Relaxed structures: amorphous SiO2/HfO2 with an oxide layer of 50% Ga and 50% La

Each slab has the added oxide between SiO2 below and HfO2 above. Learned potentials melted, quenched and relaxed it. DFT then relaxed only its middle, for up to 12 steps.

A slab (Ga4Hf24La4O108Si24), relaxed in r2SCAN:
164
Lattice="10.5 0 0 0 10.5 0 0 0 29" pbc="T T F"
O 8.064 9.692 5.121
O 6.904 7.275 5.362
O 8.141 2.042 5.562
O 1.685 6.778 5.632
O 9.667 7.594 5.637
O 1.143 9.414 5.626
O 4.306 6.373 5.759
Si 8.178 8.204 5.826
O 1.596 1.596 5.94
O 2.412 4.269 6
Si 8.206 0.493 6.116
Si 0.683 7.931 6.16
O 10.346 3.455 6.315
Si 2.838 5.842 6.286
Si 5.647 7.048 6.415
Si 0.858 0.258 6.508
O 9.749 0.4 6.63
Si 1.409 3.101 6.573
Si 8.802 3.103 6.639
O 8.108 4.556 6.814
O 5.395 8.51 7.144
O 6.993 0.261 7.211
O 7.948 8.412 7.447
O 6.148 6.028 7.563
O 0.767 7.976 7.79
O 2.857 6.079 7.88
Si 6.639 9.309 7.879
O 8.52 2.298 8.036
O 1.36 10.481 8.031
Si 7.375 5.182 8.131
O 1.627 2.932 8.16
Si 0.899 9.18 8.881
O 6.852 3.969 9.065
O 8.309 6.007 9.229
O 5.577 9.597 9.233
O 3.755 3.907 9.256
Si 3.172 5.45 9.315
Si 7.877 2.746 9.421
O 2.549 8.994 9.543
Si 2.21 3.406 9.57
O 1.735 4.945 9.962
O 10.294 9.248 10.023
O 4.098 6.425 10.117
Si 4.063 9.539 10.066
O 7.236 1.49 10.197
O 9.13 3.221 10.366
O 1.939 2.352 10.704
O 6.505 7.009 10.742
O 3.773 0.489 10.773
Si 7.928 6.286 10.807
Si 5.001 7.04 11.287
O 4.419 8.569 11.371
Si 10.432 9.911 11.504
Si 2.557 1.181 11.628
O 8.896 7.263 11.644
O 1.349 0.086 11.709
O 9.225 0.451 11.729
Si 7.692 1.043 11.696
O 7.899 4.964 11.769
Si 8.828 3.642 11.901
O 6.669 10.454 12.207
O 7.879 2.459 12.556
O 4.791 6.356 12.694
O 10.369 8.876 12.748
O 10.172 3.78 12.769
O 2.81 1.715 13.1
Si 9.632 7.459 13.086
O 0.211 6.281 13.317
Si 6.341 10.15 13.82
O 4.825 0.287 13.974
Si 10.449 4.809 14.023
La 3.755 8.494 14.04
O 4.973 3.536 14.095
O 6.062 8.601 14.076
Ga 4.993 5.345 14.227
O 7.549 0.439 14.535
O 8.844 7.695 14.494
La 9.912 0.186 14.739
Hf 4.003 1.942 14.759
O 9.055 4.864 14.837
O 3.539 6.302 14.928
O 1.615 9.596 14.869
O 1.193 4.48 14.957
O 6.49 5.446 15.256
La 7.323 2.955 15.393
Ga 8.044 6.302 15.485
O 9.535 2.136 15.651
O 5.556 1.668 16.062
Hf 2.383 5.476 16.255
O 3.891 8.81 16.446
Ga 2.461 9.996 16.424
O 3.098 1.211 16.461
O 3.593 4.081 16.687
O 9.416 10.406 17.04
O 8.587 6.28 17.283
Ga 9.527 1.709 17.547
O 8.392 3.302 17.694
O 0.805 6.079 17.674
La 9.902 8.314 17.717
O 1.356 9.527 17.782
Hf 4.792 1.295 17.905
O 3.307 6.457 17.88
O 5.892 3.17 18.05
O 6.057 9.957 17.975
O 0.408 2.992 18.057
Hf 9.75 4.74 18.24
O 5.766 6.513 18.159
Hf 4.58 8.311 18.301
Hf 4.52 4.69 18.466
O 3.708 10.291 18.797
O 3.538 2.575 18.883
O 8.416 1.259 19.21
O 8.282 8.325 19.331
Hf 7.231 3.035 19.501
Hf 1.936 6.489 19.514
Hf 1.782 3.017 19.582
Hf 7.156 6.61 19.564
Hf 1.987 9.838 19.637
Hf 7.21 10.107 19.555
O 8.366 4.913 19.674
O 3.03 4.811 19.813
O 3.169 8.087 19.772
O 1.028 1.17 20.023
O 5.94 1.304 19.971
O 0.51 4.798 19.969
O 0.611 8.176 19.953
O 5.867 4.742 20.074
O 5.871 8.3 20.066
O 1.788 3.004 21.683
O 7.044 3.001 21.691
O 1.793 6.5 21.682
O 7.044 6.494 21.687
O 1.788 9.998 21.682
O 7.038 10.004 21.689
O 4.514 3 21.876
O 9.764 3.004 21.887
O 4.516 6.5 21.884
O 9.765 6.504 21.879
O 4.512 10.003 21.884
O 9.758 10 21.874
Hf 0.374 1.25 22.163
Hf 5.629 1.252 22.174
Hf 5.631 4.749 22.17
Hf 0.379 4.754 22.168
Hf 0.378 8.254 22.164
Hf 5.627 8.252 22.17
Hf 3.041 3 23.267
Hf 8.292 3.001 23.277
Hf 3.041 6.499 23.27
Hf 8.294 6.501 23.272
Hf 3.038 10 23.269
Hf 8.292 10 23.271
O 1.742 1.25 23.635
O 6.995 1.255 23.65
O 1.743 4.756 23.645
O 6.995 4.75 23.649
O 1.745 8.252 23.639
O 6.997 8.25 23.641
O 9.437 1.246 23.691
O 4.183 1.255 23.695
O 4.185 4.746 23.69
O 9.439 4.756 23.695
O 4.186 8.25 23.695
O 9.44 8.253 23.692

A slab (Ga4Hf24La4O108Si24), relaxed in r2SCAN:
164
Lattice="10.5 0 0 0 10.5 0 0 0 29" pbc="T T F"
O 3.106 8.949 5.083
O 0.48 10.253 5.112
O 5.95 8.423 5.234
O 4.925 0.256 5.564
O 8.492 9.428 5.671
O 8.967 1.576 5.813
Si 4.584 9.181 5.761
Si 1.683 9.349 5.806
O 7.892 6.78 5.909
Si 9.61 0.079 5.991
Si 7.364 8.308 6.079
O 0.907 7.991 6.2
O 6.48 2.259 6.327
O 8.209 4.13 6.503
O 10.202 5.732 6.622
Si 8.014 2.541 6.735
Si 5.309 1.259 6.768
Si 8.597 5.654 6.853
O 3.987 2.076 7.136
O 2.145 10.183 7.118
Si 0.682 6.831 7.278
O 4.511 8.769 7.355
O 10.131 0.107 7.548
O 2.105 6.207 7.65
O 7.072 8.589 7.662
O 5.833 0.377 8.031
Si 1.116 0.447 8.111
O 1.533 2.036 8.096
O 8.243 2.182 8.307
Si 3.064 2.583 8.334
Si 5.747 9.278 8.301
O 3.358 4.165 8.402
O 8.265 6.064 8.403
O 0.012 7.313 8.683
Si 2.675 5.5 8.969
O 3.846 6.466 9.544
Si 9.199 6.851 9.508
O 10.158 3.571 9.569
O 0.935 10.366 9.574
O 3.516 1.818 9.744
Si 8.79 2.673 9.734
O 5.437 8.677 9.758
O 2.828 8.828 10.122
O 1.628 5.194 10.175
Si 4.115 7.879 10.272
O 8.757 8.14 10.43
O 9.384 1.386 10.552
O 7.682 3.462 10.555
Si 0.187 4.576 10.697
O 9.682 5.854 10.69
Si 1.678 9.716 10.806
Si 3.549 1.375 11.318
O 7.125 0.829 11.573
O 0.687 8.655 11.6
O 2.212 0.479 11.685
O 4.697 0.339 11.777
O 4.22 7.615 11.847
Si 9.518 8.528 11.837
Si 8.716 0.96 11.944
O 3.896 2.74 12.126
O 0.392 4.184 12.245
O 9.178 9.985 12.406
La 6.684 3.321 12.545
Si 6.067 0.158 12.641
O 6.34 9.065 12.745
O 6.34 6.459 12.791
O 3.118 5.084 13.01
La 1.463 6.444 12.995
O 9.351 7.424 13.002
Si 5.402 7.752 12.959
O 8.849 2.015 13.144
Si 3.475 3.605 13.492
O 8.363 4.582 13.462
Ga 7.965 6.341 13.646
Ga 9.997 3.857 13.939
O 6.297 1.024 13.968
O 2.375 2.769 14.266
O 4.936 3.806 14.273
O 4.542 8.097 14.27
O 0.375 5.356 14.813
O 2.147 7.258 15.111
O 7.332 6.368 15.348
O 9.964 2.8 15.423
Si 3.675 7.673 15.564
La 8.283 1.318 15.703
Hf 5.249 4.591 16.122
O 4.354 6.34 16.125
La 1.516 1.979 16.204
O 10.342 0.216 16.251
Ga 0.992 6.325 16.267
O 3.435 8.936 16.516
Ga 8.308 7.188 16.568
O 10.168 7.57 16.646
O 6.901 3.55 16.694
O 3.702 3.542 16.764
O 7.978 8.961 16.887
Hf 10.167 9.373 17.678
O 1.844 5.865 17.898
O 2.176 0.487 18.052
O 8.358 0.582 18.101
O 8.2 6.115 18.082
O 5.366 8.143 18.199
O 5.25 0.192 18.319
O 5.249 5.101 18.333
Hf 3.537 9.413 18.425
O 1.485 3.058 18.474
Hf 3.127 4.258 18.521
Hf 7.353 4.254 18.53
Hf 6.955 9.411 18.642
O 1.323 8.568 18.657
O 9.052 3.334 18.956
O 9.041 8.725 19.243
O 6.682 2.714 19.645
Hf 1.844 1.519 19.709
Hf 5.229 6.779 19.69
Hf 1.73 6.916 19.733
Hf 8.618 1.621 19.768
O 3.662 2.744 19.752
Hf 5.191 1.452 19.88
Hf 8.607 6.919 19.915
O 3.517 7.972 19.874
O 10.473 0.744 20.128
O 6.838 7.998 20.139
O 3.313 5.52 20.2
O 3.439 0.217 20.304
O 6.964 0.254 20.328
O 7.018 5.481 20.295
O 10.448 6.051 20.257
O 1.689 1.509 21.942
O 5.19 1.509 21.946
O 8.69 1.51 21.946
O 5.19 6.757 21.949
O 8.693 6.761 21.948
O 1.691 6.761 21.952
O 1.693 4.234 22.141
O 5.192 4.23 22.143
O 8.693 4.234 22.146
O 1.693 9.482 22.144
O 5.193 9.48 22.14
O 8.691 9.482 22.142
Hf 3.444 0.095 22.426
Hf 6.943 0.096 22.429
Hf 10.441 0.097 22.427
Hf 3.443 5.347 22.431
Hf 6.943 5.346 22.431
Hf 10.443 5.349 22.433
Hf 1.692 2.759 23.528
Hf 5.192 2.758 23.532
Hf 8.692 2.758 23.532
Hf 1.691 8.011 23.536
Hf 5.192 8.009 23.533
Hf 8.691 8.01 23.533
O 3.442 1.463 23.897
O 6.943 1.462 23.903
O 10.442 1.464 23.899
O 3.444 6.713 23.905
O 6.942 6.714 23.902
O 10.441 6.715 23.907
O 3.442 3.904 23.956
O 6.941 3.904 23.958
O 10.445 3.904 23.956
O 3.443 9.156 23.957
O 6.94 9.155 23.957
O 10.441 9.157 23.956

A slab (Ga4Hf24La4O108Si24), relaxed in r2SCAN:
164
Lattice="10.5 0 0 0 10.5 0 0 0 29" pbc="T T F"
O 5.563 3.87 5.218
O 8.309 4.967 5.232
O 2.836 3.386 5.452
O 0.028 6.51 5.491
O 0.514 9.245 5.607
O 0.252 3.848 5.715
O 1.137 1.319 5.909
Si 7.028 4.199 5.919
Si 9.777 5.136 5.954
O 6.629 0.207 6.112
O 9.182 0.542 6.131
O 7.637 2.713 6.128
Si 4.324 3.213 6.094
O 4.456 1.588 6.222
Si 1.472 2.885 6.188
Si 0.607 7.782 6.321
O 4.326 9.26 6.271
Si 0.201 0.11 6.442
Si 7.81 1.194 6.627
O 2.194 7.564 6.64
Si 5.103 0.162 6.664
O 6.644 5.121 7.215
Si 3.623 8.075 7.21
O 4.559 6.758 7.424
O 4.365 4.037 7.516
O 9.522 5.233 7.541
O 10.154 7.907 7.645
O 1.792 2.909 7.78
Si 5.218 5.362 7.983
O 0.399 10.289 8.064
O 7.838 1.337 8.229
O 5.194 0.178 8.272
O 3.38 8.829 8.636
Si 10.381 8.952 8.877
Si 9.39 4.963 9.094
Si 1.572 3.491 9.282
O 8.432 3.685 9.263
Si 4.528 9.708 9.362
O 0.392 4.557 9.491
O 5.533 5.353 9.547
Si 7.791 2.259 9.557
O 2.861 4.41 9.639
O 9.063 9.437 9.684
O 8.845 6.209 9.927
O 0.906 8.266 10.003
O 5.525 8.609 10.047
O 6.258 2.697 10.075
O 4.015 0.168 10.548
O 1.364 2.452 10.546
O 8.706 1.465 10.627
Si 5.825 4.178 10.626
Si 8.722 10.374 10.996
Si 3.047 4.993 11.129
O 2.881 6.611 11.116
O 7.124 10.203 11.329
Si 1.705 7.798 11.371
Ga 7.942 6.143 11.47
Si 6.272 8.864 11.457
O 4.455 4.219 11.556
O 6.908 4.659 11.683
O 7.169 7.687 11.997
O 2.498 9.109 11.952
Si 1.012 3.011 12.067
O 10.012 3.651 12.125
Si 3.696 10.165 12.05
O 1.985 4.393 12.213
O 9.588 9.925 12.239
O 0.868 7.252 12.628
O 5.062 9.24 12.569
O 8.951 5.915 12.986
O 3.632 0.837 13.097
O 1.271 2.108 13.335
Si 9.263 4.374 13.368
La 5.5 3.044 13.799
La 9.5 8.258 13.775
O 7.972 3.51 13.86
O 4.082 4.623 14.532
Ga 5.343 9.598 14.513
La 1.825 5.716 14.556
O 5.777 0.836 14.736
O 10.116 4.41 14.763
La 2.211 0.814 14.974
O 6.838 8.637 14.957
O 0.156 9.939 15.123
O 3.696 9.292 15.262
O 6.618 6.013 15.441
O 0.541 7.273 15.532
O 8.04 1.35 15.842
Hf 8.54 3.321 15.844
Ga 4.892 5.565 15.898
Ga 9.588 0.491 16.091
O 6.512 3.28 16.051
O 3.402 6.72 16.065
Si 6.955 7.46 16.118
O 3.975 2.224 16.195
O 10.408 2.17 16.39
O 8.52 7.533 16.563
Hf 6.033 1.422 16.662
Hf 3.768 8.395 17.128
O 5.695 7.603 17.181
Hf 10.438 8.08 17.183
O 4.994 10.125 17.413
O 9.435 9.87 17.535
O 4.902 4.776 17.598
O 1.817 9.191 17.625
O 9.05 4.128 17.67
O 1.847 4.378 17.727
Hf 3.618 3.148 17.935
Hf 0.314 3.005 18.212
O 2.073 1.772 18.34
O 7.227 1.016 18.35
O 0.242 6.711 18.604
O 4.976 1.981 18.72
O 3.542 6.903 18.938
O 7.179 6.645 19.092
Hf 1.643 10.492 19.244
Hf 5.429 0.138 19.305
Hf 8.735 0.076 19.287
O 10.222 1.465 19.292
Hf 8.584 5.319 19.299
Hf 1.906 5.712 19.294
Hf 5.378 5.79 19.261
O 3.526 9.789 19.728
O 0.089 4.339 19.804
O 3.533 4.346 19.789
O 6.993 4.259 19.8
O 0.019 9.414 19.81
O 7.04 9.497 19.844
O 1.771 0.226 21.415
O 5.276 0.224 21.414
O 8.774 0.228 21.415
O 1.78 5.477 21.428
O 5.279 5.476 21.428
O 8.782 5.481 21.434
O 1.775 2.95 21.619
O 5.278 2.949 21.616
O 8.777 2.953 21.623
O 1.78 8.197 21.612
O 5.278 8.195 21.612
O 8.779 8.199 21.62
Hf 0.028 4.067 21.916
Hf 3.527 4.065 21.908
Hf 7.027 4.067 21.913
Hf 0.029 9.315 21.896
Hf 3.529 9.313 21.894
Hf 7.027 9.312 21.898
Hf 1.774 1.475 23.003
Hf 5.276 1.475 23.001
Hf 8.775 1.475 23.004
Hf 1.781 6.73 23.01
Hf 5.278 6.729 23.011
Hf 8.781 6.732 23.016
O 0.023 0.18 23.371
O 3.526 0.182 23.366
O 7.024 0.18 23.371
O 0.025 2.621 23.437
O 3.526 2.622 23.432
O 7.024 2.622 23.436
O 0.036 5.434 23.391
O 3.531 5.433 23.383
O 7.029 5.434 23.388
O 0.033 7.878 23.43
O 3.529 7.878 23.431
O 7.027 7.877 23.432

A slab (Ga4Hf24La4O108Si24), relaxed in r2SCAN:
164
Lattice="10.5 0 0 0 10.5 0 0 0 29" pbc="T T F"
O 8.124 0.929 5.243
O 9.106 3.44 5.443
O 7.974 6.078 5.387
O 0.269 1.223 5.515
O 7.489 8.835 5.46
O 5.513 0.102 5.556
Si 9.298 1.867 5.881
Si 7.098 10.354 5.904
O 2.879 0.58 6.055
O 4.642 2.486 6.148
Si 7.268 7.373 6.14
Si 8.251 4.642 6.165
O 5.643 7.14 6.18
O 1.047 9.253 6.319
Si 1.318 0.357 6.435
Si 4.408 0.924 6.439
O 6.774 4.021 6.365
O 4.247 4.987 6.402
O 2.831 7.26 6.499
Si 5.257 3.793 6.834
Si 4.265 6.544 6.822
Si 1.547 7.996 7.226
O 7.22 0.104 7.516
O 9.171 1.807 7.501
O 0.276 7.023 7.508
O 9.016 5.047 7.555
O 8.074 7.434 7.574
O 4.71 0.629 8.029
O 1.049 0.831 7.972
Si 9.333 6.546 8.129
O 5.75 8.758 8.333
O 5.366 3.629 8.447
O 4.401 6.579 8.444
O 2.059 8.61 8.633
Si 6.03 10.327 8.57
Si 10.263 1.562 8.653
O 2.837 3.448 9.007
O 0.23 3.007 9.193
Si 4.974 7.784 9.402
Si 4.344 3.263 9.595
O 9.4 6.416 9.721
O 9.828 0.588 9.872
O 6.469 0.251 10.076
Si 1.543 3.338 10.071
O 4.194 8.838 10.33
La 2.316 10.028 10.268
O 5.92 6.846 10.405
O 4.382 1.908 10.456
O 9.304 8.704 10.83
O 4.964 4.241 10.864
O 1.343 4.724 10.859
O 3.46 6.275 10.887
Si 9.931 7.228 11.001
O 1.064 7.332 11.027
O 1.72 2.095 11.094
Si 4.98 5.869 11.283
Si 9.611 10.241 11.267
Si 1.987 6.067 11.511
Si 6.665 0.428 11.668
O 8.236 0.237 11.983
Ga 4.777 2.7 12.103
O 0.386 10.273 12.217
O 9.51 6.461 12.343
O 6.362 1.86 12.428
O 3.198 0.21 12.57
O 5.799 9.845 12.583
O 5.269 5.932 12.843
Ga 2.151 1.802 12.882
O 2.139 5.985 13.094
O 3.506 2.989 13.279
Si 4.278 9.762 13.288
O 3.864 8.244 13.496
Ga 3.754 6.418 13.809
Si 9.473 6.308 13.983
O 0.88 1.856 14.176
O 7.921 6.092 14.342
La 7.163 8.147 14.403
O 10.417 5.081 14.451
O 9.771 7.8 14.612
O 8.284 10.237 14.819
O 4.494 10.331 14.834
La 0.108 9.962 14.948
La 7.247 1.711 14.983
O 3.968 5.48 15.306
Hf 0.486 3.482 15.354
O 9.206 2.686 15.758
O 5.306 3.07 15.831
O 5.318 8.075 15.85
O 2.499 3.303 15.939
Si 3.984 4.035 15.937
Si 4.113 9.205 15.996
O 2.542 8.826 16.145
O 10.42 9.537 17.306
O 7.332 1.508 17.423
O 0.385 4.103 17.44
O 0.536 1.604 17.486
O 7.522 6.779 17.528
O 4.584 9.754 17.456
O 4.053 4.285 17.609
O 0.526 6.982 17.636
O 7.496 9.25 17.618
O 7.456 3.98 17.69
O 3.91 1.731 17.783
Hf 9.132 2.725 17.874
O 3.906 7.151 17.895
Ga 2.171 7.871 17.897
Hf 2.171 2.698 18.033
Hf 5.716 2.768 17.994
Hf 5.827 7.953 17.952
Hf 9.205 7.971 17.96
Hf 0.422 0.088 18.996
Hf 7.418 0.103 19.091
Hf 0.475 5.438 19.107
Hf 7.496 5.375 19.121
Hf 3.951 0.198 19.151
O 9.165 1.215 19.233
Hf 3.939 5.574 19.213
O 2.193 9.247 19.219
O 2.13 1.223 19.446
O 5.747 1.261 19.409
O 5.788 6.488 19.393
O 9.231 6.491 19.39
O 2.183 3.991 19.548
O 9.273 3.956 19.543
O 2.151 6.488 19.487
O 5.682 3.989 19.603
O 5.718 9.212 19.604
O 9.254 9.187 19.587
O 0.465 5.09 21.239
O 3.962 5.099 21.236
O 7.461 5.1 21.239
O 0.462 10.34 21.235
O 3.962 10.347 21.232
O 7.462 10.347 21.234
O 0.464 2.564 21.429
O 3.963 2.572 21.432
O 7.466 2.574 21.427
O 0.462 7.814 21.42
O 3.963 7.821 21.434
O 7.462 7.821 21.432
Hf 2.212 3.686 21.721
Hf 5.714 3.69 21.717
Hf 9.216 3.688 21.72
Hf 2.211 8.934 21.713
Hf 5.712 8.938 21.719
Hf 9.213 8.937 21.714
Hf 0.462 1.097 22.82
Hf 3.961 1.099 22.817
Hf 7.463 1.103 22.816
Hf 3.962 6.349 22.823
Hf 0.463 6.352 22.818
Hf 7.462 6.353 22.823
O 2.21 2.246 23.249
O 5.715 2.25 23.242
O 9.213 2.249 23.247
O 2.215 5.057 23.193
O 5.71 5.059 23.191
O 9.213 5.059 23.192
O 2.207 7.499 23.244
O 9.216 7.501 23.243
O 2.211 10.304 23.185
O 5.709 10.309 23.188
O 9.211 10.307 23.187
O 5.713 7.501 23.251

A slab (Ga4Hf24La4O108Si24), relaxed in r2SCAN:
164
Lattice="10.5 0 0 0 10.5 0 0 0 29" pbc="T T F"
O 4.651 5.591 5.239
O 7.371 4.934 5.266
O 1.428 1.684 5.514
O 9.384 2.866 5.508
O 2.756 3.813 5.475
O 6.246 7.569 5.453
O 9.777 0.232 5.778
Si 6.162 5.963 5.756
O 4.251 1.66 5.94
Si 10.389 1.69 6.082
O 6.855 2.518 6.118
Si 8.045 3.649 6.095
Si 3.29 5.213 6.057
O 2.093 6.323 6.069
O 6.211 10.37 6.079
Si 2.782 2.344 6.162
O 8.3 8.687 6.226
O 0.492 8.458 6.417
Si 6.706 8.83 6.399
Si 5.757 1.38 6.554
Si 9.676 9.382 6.662
Si 1.117 7.121 7.108
O 6.214 5.723 7.361
O 8.59 4.231 7.535
O 3.717 4.89 7.587
O 10.267 6.33 7.594
O 10.495 1.789 7.714
O 2.528 2.356 7.781
O 6.161 8.542 7.896
O 5.701 1.542 8.166
O 9.468 9.701 8.232
O 0.676 4.146 8.399
Si 9.78 4.975 8.36
Si 5.046 5.304 8.393
O 2.06 7.514 8.379
Si 1.121 2.605 8.555
O 5.458 3.97 9.22
O 5.23 6.594 9.43
Si 6.153 7.978 9.397
Si 5.691 2.393 9.55
Si 9.066 9.078 9.67
O 7.784 8.03 9.751
O 9.439 5.266 9.91
Si 1.496 7.752 9.93
O 1.461 2.146 10.059
O 7.147 2.063 10.129
O 10.481 8.36 10.096
O 5.346 8.991 10.394
O 9.524 2.378 10.623
O 2.61 8.677 10.613
O 8.636 10.321 10.615
O 4.665 1.942 10.701
O 1.338 6.293 10.694
Si 8.301 1.391 11.002
Si 0.003 5.446 11.118
Si 0.478 2.423 11.308
Si 4.017 8.981 11.377
O 0.628 4.037 11.733
O 3.898 10.427 12.092
Si 4.208 1.552 12.233
O 7.017 6.164 12.214
O 9.739 6.209 12.302
O 0.516 1.227 12.391
O 4.248 7.804 12.441
O 8.02 1.356 12.571
O 3.028 2.576 12.642
Si 8.341 6.513 13.059
Ga 5.473 6.647 13.061
O 5.379 1.603 13.398
La 2.488 4.593 13.632
O 4.739 5.081 13.582
O 8.179 8.022 13.617
La 7.146 10.184 13.714
Si 0.173 1.214 13.987
O 10.216 2.745 14.233
O 8.351 5.616 14.474
O 9.57 0.186 14.617
O 1.6 0.774 14.664
O 5.832 7.583 14.734
La 5.767 3.459 14.827
O 0.538 5.454 15.009
O 2.788 6.933 15.21
O 3.521 3.59 15.501
Hf 9.533 4.081 15.523
O 3.57 9.533 15.587
Hf 7.719 7.291 15.779
O 9.732 7.901 15.763
O 7.492 9.46 15.948
Si 2.253 10.396 15.865
Hf 1.012 7.026 16.045
Hf 4.385 7.758 16.076
O 7.741 3.323 16.154
Ga 9.588 9.727 16.25
O 1.1 9.418 16.524
Ga 2.362 2.831 16.61
O 0.592 3.285 16.613
O 6.652 5.776 16.612
O 2.604 1.057 16.971
O 9.317 4.952 17.515
O 5.88 0.859 17.736
O 4.286 6.427 17.706
O 8.123 7.791 17.726
O 5.304 8.63 17.697
O 8.963 0.131 17.8
O 1.442 6.232 17.809
Hf 7.322 4.451 17.99
Hf 6.988 9.729 18.035
O 2.518 3.635 18.321
O 5.351 3.679 18.429
Hf 0.5 4.295 18.479
Ga 3.909 4.802 18.477
La 1.959 0.535 19.214
O 0.078 2.563 19.221
O 7.619 2.806 19.179
Hf 5.678 1.8 19.411
Hf 4.88 7.533 19.432
Hf 9.035 1.355 19.505
O 10.421 8.102 19.454
O 3.141 8.476 19.498
Hf 1.573 7.169 19.64
Hf 8.518 7.342 19.613
O 7.385 5.656 19.702
O 6.814 8.389 19.777
O 7.171 0.393 19.949
O 3.992 0.746 19.968
O 3.649 5.815 20.023
O 10.495 0.141 20.149
O 0.285 5.517 20.062
O 1.913 1.617 21.678
O 5.408 1.616 21.672
O 8.917 1.619 21.67
O 1.914 6.866 21.674
O 5.411 6.867 21.674
O 8.915 6.87 21.672
O 1.912 4.344 21.868
O 5.409 4.345 21.863
O 8.911 4.347 21.865
O 1.914 9.593 21.866
O 5.41 9.595 21.87
O 8.914 9.599 21.866
Hf 0.165 0.215 22.159
Hf 3.661 0.213 22.163
Hf 7.161 0.212 22.157
Hf 0.161 5.464 22.158
Hf 3.66 5.465 22.159
Hf 7.16 5.464 22.157
Hf 1.911 2.88 23.26
Hf 5.41 2.879 23.253
Hf 8.911 2.878 23.253
Hf 1.912 8.129 23.257
Hf 5.411 8.128 23.258
Hf 8.913 8.131 23.254
O 0.162 1.589 23.629
O 3.662 1.59 23.632
O 7.162 1.589 23.623
O 0.162 6.841 23.626
O 3.661 6.839 23.629
O 7.163 6.84 23.626
O 0.159 4.03 23.683
O 3.661 4.031 23.685
O 7.158 4.029 23.679
O 0.162 9.282 23.684
O 3.66 9.28 23.69
O 7.162 9.28 23.683

A slab (Ga4Hf24La4O108Si24), relaxed in r2SCAN:
164
Lattice="10.5 0 0 0 10.5 0 0 0 29" pbc="T T F"
O 0.847 8.879 5.077
O 0.932 1.259 5.293
O 0.265 6.257 5.404
O 2.784 7.264 5.419
Si 1.23 7.497 5.847
Si 0.783 10.255 5.928
O 1.045 3.868 5.997
O 5.348 8.243 6.029
O 8.918 4.305 6.066
O 4.71 5.647 6.157
Si 10.377 4.962 6.311
Si 4.135 7.156 6.276
Si 1.398 2.364 6.421
O 9.794 10.191 6.524
O 8.168 1.87 6.647
O 2.973 2.084 6.723
O 4.761 0.127 6.813
O 6.418 3.913 6.844
O 2.071 10.156 6.946
Si 7.937 3.423 7.021
O 7.31 9.97 7.029
Si 5.804 9.42 7.097
Si 8.584 0.428 7.271
Si 3.33 0.616 7.353
Si 5.347 4.935 7.473
O 1.03 7.616 7.476
O 0.608 2.029 7.803
O 3.703 7.353 7.835
O 10.328 5.417 7.873
O 4.253 4.157 8.382
O 5.888 6.121 8.495
O 8.192 3.64 8.594
Si 0.256 6.779 8.642
O 5.713 8.797 8.601
O 9.165 0.664 8.793
Si 4.938 7.411 8.891
O 3.46 0.611 8.96
Si 10.485 1.517 9.211
O 1.805 5.731 9.276
Si 2.956 4.552 9.467
O 9.797 7.438 9.698
O 2.439 3.036 9.812
O 1.13 0.746 10.029
Si 2.643 1.395 10.127
Si 8.729 3.646 10.103
O 10.057 2.745 10.164
O 4.331 7.45 10.374
O 9.156 5.109 10.648
O 3.677 4.977 10.943
O 7.595 3.022 11.044
Si 9.048 6.672 10.966
O 7.493 7.09 11.084
O 3.317 1.292 11.547
Si 3.85 6.496 11.595
O 9.871 7.138 12.287
O 2.562 6.965 12.397
Si 6.601 7.311 12.441
O 7.546 0.836 12.533
O 5.236 6.43 12.509
O 6.354 8.904 12.522
Si 7.437 2.475 12.565
La 3.252 3.139 12.831
O 1.037 4.647 13.002
O 6.031 3.025 13.124
Ga 1.016 6.46 13.227
Si 7.008 10.088 13.402
O 8.681 3 13.509
O 7.494 6.78 13.696
Ga 10.42 3.53 13.905
O 1.087 2.059 14.016
Ga 9.059 7.739 14.024
O 8.293 9.465 14.261
O 5.875 0.233 14.37
O 3.894 4.487 14.526
O 0.161 7.244 14.714
O 3.85 8.905 14.704
La 6.226 4.664 14.803
O 3.325 1.015 14.925
Si 4.468 10.339 15.12
Si 1.797 1.5 15.399
O 10.192 4.333 15.548
O 0.823 0.424 16.122
La 8.788 1.002 16.096
O 2.683 6.356 16.211
O 2.026 2.859 16.269
O 7.907 3.243 16.349
O 5.473 6.631 16.26
O 8.225 5.927 16.378
O 5.191 3.472 16.533
Hf 3.324 4.412 16.478
Si 8.935 4.463 16.55
Hf 3.895 7.948 16.478
O 4.92 10.002 16.639
La 0.675 6.727 17.375
Ga 6.798 6.615 17.515
O 2.191 8.679 17.577
O 7.508 0.637 17.815
O 9.63 4.443 18.048
O 1.767 4.672 18.065
O 9.985 8.696 18.075
O 9.958 1.398 18.16
O 2.068 1.403 18.326
O 4.253 4.8 18.305
O 7.268 8.183 18.31
Hf 0.939 10.157 18.305
O 4.669 8.251 18.365
O 4.979 1.397 18.534
Hf 5.705 3.349 18.508
Hf 0.832 2.998 18.624
Hf 5.88 9.975 18.563
O 6.925 5.191 18.702
O 7.396 2.898 19.633
O 1.933 6.755 19.592
Hf 8.522 1.208 19.681
Hf 8.732 8.499 19.686
Hf 3.402 1.35 19.833
Hf 8.531 4.664 19.817
Hf 3.271 8.248 19.81
Hf 3.051 5.038 19.859
O 2.142 10 19.911
O 2.094 3.132 20.136
O 9.345 6.558 20.052
O 7.367 10.063 20.057
O 9.894 3.093 20.223
O 9.949 10.156 20.183
O 4.614 3.177 20.27
O 4.64 10.062 20.252
O 4.403 6.559 20.38
O 3.42 1.346 21.91
O 8.667 1.344 21.906
O 3.415 4.838 21.912
O 8.664 4.838 21.914
O 3.418 8.337 21.913
O 8.667 8.335 21.912
O 0.693 1.341 22.107
O 5.944 1.339 22.102
O 0.69 4.84 22.115
O 5.941 4.838 22.109
O 0.692 8.337 22.11
O 5.942 8.338 22.107
Hf 4.827 3.088 22.395
Hf 10.077 3.089 22.399
Hf 4.827 6.587 22.396
Hf 10.078 6.589 22.402
Hf 4.83 10.089 22.396
Hf 10.081 10.089 22.393
Hf 2.165 1.34 23.494
Hf 7.415 1.34 23.491
Hf 2.164 4.838 23.499
Hf 7.412 4.837 23.497
Hf 2.163 8.337 23.497
Hf 7.413 8.337 23.495
O 1.015 3.087 23.926
O 3.456 3.088 23.868
O 6.265 3.087 23.92
O 8.706 3.088 23.871
O 1.015 6.591 23.93
O 3.455 6.588 23.867
O 6.264 6.589 23.923
O 8.705 6.589 23.872
O 1.018 10.09 23.92
O 3.458 10.091 23.866
O 6.267 10.091 23.92
O 8.706 10.091 23.861
